Relaxed structures: P63/mmc TaS2(0001) on Pm-3m NbIr3(100)

5 cells of TaS2(0001) on 3 of NbIr3(100), with [1-100] along [011]; the film is strained by −0.7% and −4.4% in the plane and +2.2% along its normal. The learned potential PET-MAD placed the film on the substrate, for up to three pairs of terminations. DFT then relaxed up to 6 Å on each side of the interface, with the rest of the substrate held and the rest of the film rigid, and the same atoms of each slab alone.

The interface (27 Ir, 9 Nb, 20 S and 10 Ta atoms), relaxed in r2SCAN+rVV10:
66
Lattice="3.8878 3.8878 0 -7.7755 3.8878 0 0 0 34.56" pbc="T T F"
Ir -3.885 1.945 6.72
Ir 0.003 1.945 6.72
Ir -5.828 3.885 6.72
Ir -1.94 3.885 6.72
Ir 1.948 3.885 6.72
Ir -3.885 5.832 6.72
Nb 0.002 0.001 8.484
Ir -1.944 1.942 8.543
Nb -3.886 3.889 8.484
Nb 0.002 3.889 8.484
Ir -5.832 5.83 8.543
Ir -1.944 5.83 8.543
Ir 0 1.942 10.521
Ir -5.833 3.887 10.522
Ir -1.945 3.887 10.522
Ir 1.943 3.887 10.522
Ir -3.888 5.83 10.521
Ir 0 5.83 10.521
Nb -3.887 3.887 12.407
Nb 0.002 3.889 12.412
Nb 3.887 3.887 12.406
Ir -5.833 5.829 12.449
Ir -1.941 5.833 12.449
Ir -1.944 1.944 12.452
Ir 0.003 1.958 14.411
Ir -5.828 3.893 14.436
Ir -1.925 3.89 14.407
Ir 1.929 3.894 14.407
Ir -3.883 5.835 14.44
Ir 0.007 5.817 14.411
Ir -1.949 1.938 16.286
Ir 1.935 1.978 16.29
Nb -7.74 3.872 16.294
Nb -3.899 3.924 16.288
Ir -1.909 5.821 16.287
Nb -0.029 3.856 16.375
S -1.931 1.954 18.544
S 1.304 2.689 18.485
S -1.192 5.189 18.484
S -4.243 4.309 18.689
S -3.456 7.411 18.692
Ta -0.584 3.299 20.041
Ta -3.708 2.482 20.191
Ta 2.488 4.062 20.186
Ta -6.059 4.84 20.255
Ta -2.928 5.593 20.253
S -1.871 2.009 21.691
S 1.153 2.779 21.724
S -1.103 5.034 21.725
S -4.245 4.273 21.794
S -3.496 7.411 21.791
S -0.162 1.419 24.689
S -5.605 2.974 24.689
S -2.494 3.752 24.689
S 0.616 4.529 24.689
S -4.827 6.084 24.689
Ta -3.803 2.444 26.262
Ta -0.693 3.221 26.262
Ta 2.417 3.999 26.262
Ta -6.136 4.777 26.262
Ta -3.026 5.554 26.262
S -0.163 1.419 27.849
S -5.606 2.974 27.849
S -2.496 3.752 27.849
S 0.614 4.529 27.849
S -4.829 6.084 27.849

The strained slab of P63/mmc TaS2(0001) alone (20 S and 10 Ta atoms), relaxed in r2SCAN+rVV10:
30
Lattice="3.8878 3.8878 0 -7.7755 3.8878 0 0 0 22.4" pbc="T T F"
S -1.911 1.967 6.556
S 1.2 2.745 6.558
S -4.243 4.3 6.557
S -1.132 5.077 6.557
S -3.466 7.41 6.556
Ta -3.712 2.492 8.142
Ta -0.603 3.265 8.142
Ta 2.511 4.047 8.142
Ta -6.046 4.823 8.142
Ta -2.933 5.599 8.142
S -1.909 1.967 9.719
S 1.202 2.746 9.718
S -4.242 4.301 9.719
S -1.131 5.078 9.718
S -3.464 7.41 9.719
S -0.106 1.439 12.691
S -5.549 2.994 12.691
S -2.438 3.772 12.691
S 0.672 4.549 12.691
S -4.771 6.104 12.691
Ta -3.747 2.464 14.264
Ta -0.637 3.241 14.264
Ta 2.473 4.019 14.264
Ta -6.08 4.796 14.264
Ta -2.97 5.574 14.264
S -0.108 1.439 15.851
S -5.55 2.994 15.851
S -2.44 3.772 15.851
S 0.67 4.549 15.851
S -4.773 6.104 15.851

The interface (27 Ir, 9 Nb, 20 S and 10 Ta atoms), relaxed in r2SCAN+rVV10:
66
Lattice="3.8878 3.8878 0 -7.7755 3.8878 0 0 0 34.56" pbc="T T F"
Nb -7.77 3.886 6.747
Nb -3.882 3.886 6.747
Nb 0.006 3.886 6.747
Ir -1.941 1.939 6.766
Ir -5.828 5.827 6.766
Ir -1.941 5.827 6.766
Ir 0.002 1.939 8.633
Ir -5.829 3.886 8.633
Ir -1.942 3.886 8.633
Ir 1.946 3.886 8.633
Ir -3.886 5.826 8.633
Ir 0.002 5.826 8.633
Ir -1.944 1.942 10.596
Nb -7.773 3.888 10.644
Nb -3.886 3.888 10.644
Nb 0.002 3.888 10.644
Ir -5.832 5.83 10.596
Ir -1.944 5.83 10.596
Ir -3.885 1.946 12.521
Ir 0.004 1.944 12.526
Ir -5.832 3.884 12.522
Ir -1.941 3.889 12.527
Ir 1.948 3.888 12.525
Ir -3.887 5.827 12.52
Ir -1.931 1.953 14.489
Ir -5.827 5.821 14.501
Ir -1.949 5.832 14.498
Nb -0.007 0.005 14.556
Nb -3.881 3.876 14.555
Nb 0.011 3.895 14.555
Ir 0.014 1.932 16.336
Ir -5.779 3.886 16.347
Ir -1.955 3.901 16.338
Ir -3.885 5.881 16.344
Ir 1.925 3.883 16.357
Ir -0.002 5.805 16.355
S 1.035 4.934 18.489
S 0.175 1.78 18.605
S -5.262 3.361 18.573
S -2.117 4.074 18.608
S -4.425 6.412 18.568
Ta 1.497 3.088 20.131
Ta -0.815 5.4 20.137
Ta -1.618 2.284 20.196
Ta -7.061 3.85 20.172
Ta -3.94 4.616 20.173
S 0.206 1.775 21.731
S -5.257 3.302 21.721
S -2.128 4.107 21.734
S 0.958 4.858 21.724
S -4.488 6.421 21.719
S -3.494 2.765 24.672
S -0.383 3.542 24.672
S 2.727 4.32 24.672
S -5.826 5.098 24.672
S -2.716 5.875 24.672
Ta -1.692 2.235 26.246
Ta 1.418 3.012 26.246
Ta -7.135 3.79 26.246
Ta -4.025 4.567 26.246
Ta -0.914 5.345 26.246
S -3.495 2.765 27.832
S -0.385 3.542 27.832
S 2.725 4.32 27.832
S -5.828 5.098 27.832
S -2.718 5.875 27.832
